Relaxed surfaces of HfLu3N4 (R-3m)

Miller indices refer to the conventional cell with roughly a = 3.3 Å, c = 32.6 Å. A slab's termination, or an adsorbate's site, needn't be the most stable one. Unless it was free, the lattice is the bulk crystal's, which may come from another functional.

A (01-18) slab (5 Hf, 15 Lu and 20 N atoms), relaxed in r2SCAN:
40
Lattice="3.2972 0 0 0 13.2351 0 0 0 24.7063" pbc="T T F"
N 0 0.007 7.667
Lu 1.649 1.707 7.695
N 0 3.407 7.702
N 0 9.803 7.714
Lu 1.649 11.613 7.703
Lu 1.649 5.021 7.753
N 0 6.757 7.808
Hf 1.649 8.3 7.89
Lu 0 0.056 10.006
N 1.649 1.725 9.963
Lu 0 3.372 10.033
N 1.649 5.09 10.033
N 1.649 8.244 9.976
N 1.649 11.605 9.959
Hf 0 6.633 10.092
Lu 0 9.987 10.065
N 0 0.078 12.34
Lu 1.649 1.728 12.34
N 0 6.599 12.324
N 0 3.442 12.382
Hf 1.649 5.021 12.353
Lu 1.649 8.313 12.366
N 0 9.964 12.366
Lu 1.649 11.638 12.353
Lu 0 0.055 14.641
Hf 0 3.409 14.614
N 1.649 1.798 14.73
N 1.649 4.951 14.673
Lu 0 6.67 14.673
N 1.649 8.317 14.744
Lu 0 9.986 14.7
N 1.649 11.672 14.747
Hf 1.649 1.742 16.816
N 0 3.285 16.898
N 0 0.239 16.992
Lu 1.649 5.021 16.953
N 0 6.635 17.005
Lu 1.649 8.335 17.011
N 0 10.035 17.039
Lu 1.649 11.664 17.003

A (0 1 -1 11) slab (5 Hf, 15 Lu and 20 N atoms), relaxed in r2SCAN with the first 15 atoms held:
40
Lattice="3.2972 0 0 1.6486 15.0601 0 0 0 25.1809" pbc="T T F"
Lu 3.297 7.01 10.719
N 1.649 8.712 11.04
Hf 3.297 10.269 11.222
N 1.649 11.825 11.403
Lu 3.297 13.527 11.725
N 3.297 0.089 11.969
Lu 1.649 1.746 12.248
N 3.297 3.403 12.527
Lu 1.649 5.025 12.771
N 3.297 6.727 13.093
Hf 1.649 8.284 13.274
N 3.297 9.84 13.456
Lu 1.649 11.542 13.778
N 3.297 13.164 14.022
Lu 1.649 14.821 14.301
Lu 1.649 2.657 7.614
N 3.297 4.127 7.879
Lu 1.649 5.826 8.189
N 3.297 7.417 8.436
Lu 1.649 9.025 8.744
N 3.298 10.698 9.003
Hf 1.648 12.194 9.327
N 3.298 13.711 9.426
Lu 3.297 0.351 9.604
N 1.649 2.082 9.801
Lu 3.297 3.725 10.196
N 1.649 5.406 10.426
N 1.649 1.413 14.593
Lu 3.297 3.018 14.785
N 1.649 4.752 15.124
Hf 3.297 6.388 15.45
N 1.649 7.901 15.453
Lu 3.297 9.601 15.775
N 1.649 11.162 16.048
Lu 3.297 12.841 16.316
N 1.648 14.46 16.583
Lu 1.649 1.055 16.852
N 3.297 2.707 17.078
Hf 1.649 4.362 17.209
N 3.297 5.616 17.347

A (01-15) slab (8 Hf, 24 Lu and 32 N atoms), relaxed in r2SCAN:
64
Lattice="6.5944 0 0 1.6486 11.8252 0 0 0 25.696" pbc="T T F"
Lu 4.945 2.596 7.528
N 3.44 1.181 7.977
N 6.452 1.182 7.979
Lu 3.297 11.68 8.219
Lu 6.595 11.43 8.349
N 1.66 9.793 8.7
N 4.933 9.793 8.703
Hf 3.297 8.412 9.149
Hf 6.593 8.353 9.153
N 1.645 6.865 9.356
N 4.947 6.886 9.383
N 4.946 3.521 9.616
Lu 3.272 5.208 9.585
Lu 6.618 5.191 9.599
N 1.652 3.628 9.956
Lu 3.258 1.934 10.126
Lu 6.634 1.93 10.126
N 1.649 0.256 10.469
N 4.946 0.204 10.567
Lu 1.659 10.499 10.938
Lu 4.935 10.5 10.938
N 3.296 8.78 11.212
N 6.596 8.759 11.194
Hf 1.648 7.202 11.622
Hf 4.945 7.192 11.611
N 3.308 5.669 11.839
N 6.583 5.66 11.836
Lu 1.648 3.997 12.166
Lu 4.947 4.004 12.174
N 3.31 2.378 12.492
N 6.582 2.377 12.493
Lu 4.946 0.743 12.822
Lu 1.649 0.74 12.874
N 1.661 10.93 13.203
N 4.933 10.93 13.204
Lu 3.296 9.303 13.522
Lu 6.595 9.311 13.53
N 1.66 7.648 13.86
N 4.935 7.639 13.857
Hf 3.298 6.116 14.085
Hf 6.595 6.105 14.074
N 1.647 4.549 14.502
N 4.947 4.528 14.484
Lu 3.308 2.808 14.758
Lu 6.584 2.809 14.758
N 1.648 1.279 15.129
N 4.945 1.226 15.227
Lu 1.609 11.378 15.57
Lu 4.985 11.374 15.57
N 6.591 9.679 15.739
Lu 1.625 8.117 16.096
Lu 4.971 8.1 16.111
N 3.297 9.786 16.08
N 3.295 6.422 16.313
N 6.598 6.443 16.34
Hf 4.945 4.896 16.547
Hf 1.65 4.955 16.543
N 3.31 3.514 16.993
N 6.583 3.514 16.996
Lu 1.648 1.878 17.346
Lu 4.946 1.627 17.477
N 0.143 0.3 17.717
N 3.155 0.301 17.719
Lu 3.298 10.712 18.168
